Relaxed structures: Fd-3m ScNi2(111) on Fm-3m Cu(111)

1 cell of ScNi2(111) on 4 of Cu(111), with [01-1] along [10-1]; the film is strained by +4.4% and +4.4% in the plane and −2.9% along its normal. The learned potential PET-MAD placed the film on the substrate, for up to three pairs of terminations. DFT then relaxed up to 6 Å on each side of the interface, with the rest of the substrate held and the rest of the film rigid, and the same atoms of each slab alone.

The interface (24 Cu, 12 Ni and 6 Sc atoms), relaxed in r2SCAN+rVV10:
42
Lattice="5.0479 0 0 -2.5239 4.3716 0 0 0 35.84" pbc="T T F"
Cu 1.262 0.724 6.957
Cu 3.787 0.724 6.957
Cu 0.001 2.909 6.957
Cu 2.525 2.909 6.957
Cu 0 1.452 8.984
Cu 2.524 1.452 8.984
Cu -1.262 3.638 8.984
Cu 1.262 3.638 8.984
Cu 0.005 0.002 11.017
Cu 2.529 0.002 11.017
Cu -1.257 2.188 11.017
Cu 1.267 2.188 11.017
Cu 1.275 0.729 13.067
Cu 3.799 0.729 13.065
Cu 0.013 2.914 13.065
Cu 2.538 2.914 13.059
Cu 0.023 1.454 15.126
Cu 2.547 1.459 15.116
Cu -1.243 3.638 15.116
Cu 1.287 3.639 15.113
Cu 0.026 4.37 17.132
Cu -1.251 2.192 17.175
Cu 1.304 2.192 17.172
Cu -2.497 4.351 17.173
Ni 1.301 0.721 19.127
Ni 3.797 0.72 19.128
Ni 0.026 2.931 19.128
Sc 2.551 2.914 20.042
Ni 0.028 1.457 20.964
Sc 2.551 0.001 21.359
Ni -1.25 2.197 22.813
Ni 1.307 2.196 22.817
Ni -2.494 4.355 22.819
Sc 2.553 0.005 24.286
Ni 2.553 2.914 24.729
Sc 0.029 1.462 25.088
Ni 2.553 1.455 26.657
Ni -1.234 3.64 26.656
Ni 1.294 3.64 26.656
Sc 0.034 1.464 27.991
Ni 2.557 0 28.555
Sc 2.558 2.917 28.928

The strained slab of Fd-3m ScNi2(111) alone (12 Ni and 6 Sc atoms), relaxed in r2SCAN+rVV10:
18
Lattice="5.0479 0 0 -2.5239 4.3716 0 0 0 23.04" pbc="T T F"
Ni 1.307 0.727 6.634
Ni 3.785 0.728 6.639
Ni 0.021 2.953 6.639
Sc 2.549 2.925 7.691
Ni 0.022 1.469 8.426
Sc 2.546 0.013 8.826
Ni 0.022 0.005 10.296
Ni -1.249 2.205 10.29
Ni 1.291 2.204 10.294
Sc 2.544 0.018 11.76
Ni 2.544 2.927 12.203
Sc 0.02 1.474 12.562
Ni 2.545 1.468 14.131
Ni -1.243 3.653 14.13
Ni 1.286 3.653 14.13
Sc 0.025 1.477 15.466
Ni 2.548 0.013 16.029
Sc 2.549 2.93 16.403

The interface (24 Cu, 12 Ni and 6 Sc atoms), relaxed in r2SCAN+rVV10:
42
Lattice="5.0479 0 0 -2.5239 4.3716 0 0 0 35.84" pbc="T T F"
Cu 1.262 0.724 6.986
Cu 3.787 0.724 6.986
Cu 0.001 2.909 6.986
Cu 2.525 2.909 6.986
Cu 0 1.452 9.014
Cu 2.524 1.452 9.014
Cu -1.262 3.638 9.014
Cu 1.262 3.638 9.014
Cu 0.005 0.002 11.046
Cu 2.529 0.002 11.046
Cu -1.257 2.188 11.046
Cu 1.267 2.188 11.046
Cu 1.267 0.735 13.107
Cu 3.807 0.735 13.103
Cu 0.013 2.907 13.104
Cu 2.538 2.915 13.064
Cu 2.551 1.499 15.115
Cu -1.275 3.618 15.112
Cu 1.326 3.62 15.102
Cu 0.029 1.456 15.287
Cu 0.035 4.361 16.891
Cu -1.214 2.179 17.425
Cu 1.312 2.186 17.405
Cu -2.483 4.367 17.402
Sc 2.592 0.026 19.29
Ni 2.581 2.929 19.445
Sc 0.061 1.485 19.989
Ni 2.592 1.496 21.432
Ni -1.212 3.652 21.427
Ni 1.344 3.655 21.432
Sc 0.067 1.476 22.926
Ni 2.579 0.023 23.343
Sc 2.581 2.94 23.789
Ni 1.324 0.751 25.242
Ni 3.831 0.752 25.241
Ni 0.053 2.95 25.245
Sc 2.579 2.939 26.722
Ni 0.053 1.481 27.11
Sc 2.58 0.023 27.85
Ni -1.242 2.228 28.905
Ni 1.349 2.227 28.905
Ni -2.469 4.355 28.903

The strained slab of Fd-3m ScNi2(111) alone (12 Ni and 6 Sc atoms), relaxed in r2SCAN+rVV10:
18
Lattice="5.0479 0 0 -2.5239 4.3716 0 0 0 23.04" pbc="T T F"
Sc 2.577 0.034 6.616
Ni 2.592 2.94 7.008
Sc 0.052 1.491 7.641
Ni 2.583 1.47 8.898
Ni -1.187 3.682 8.898
Ni 1.311 3.679 8.896
Sc 0.067 1.485 10.496
Ni 2.585 0.03 10.838
Sc 2.582 2.948 11.255
Ni 1.329 0.758 12.741
Ni 3.837 0.759 12.74
Ni 0.058 2.956 12.744
Sc 2.584 2.945 14.221
Ni 0.058 1.488 14.61
Sc 2.585 0.029 15.349
Ni -1.236 2.234 16.404
Ni 1.354 2.233 16.404
Ni -2.464 4.361 16.403
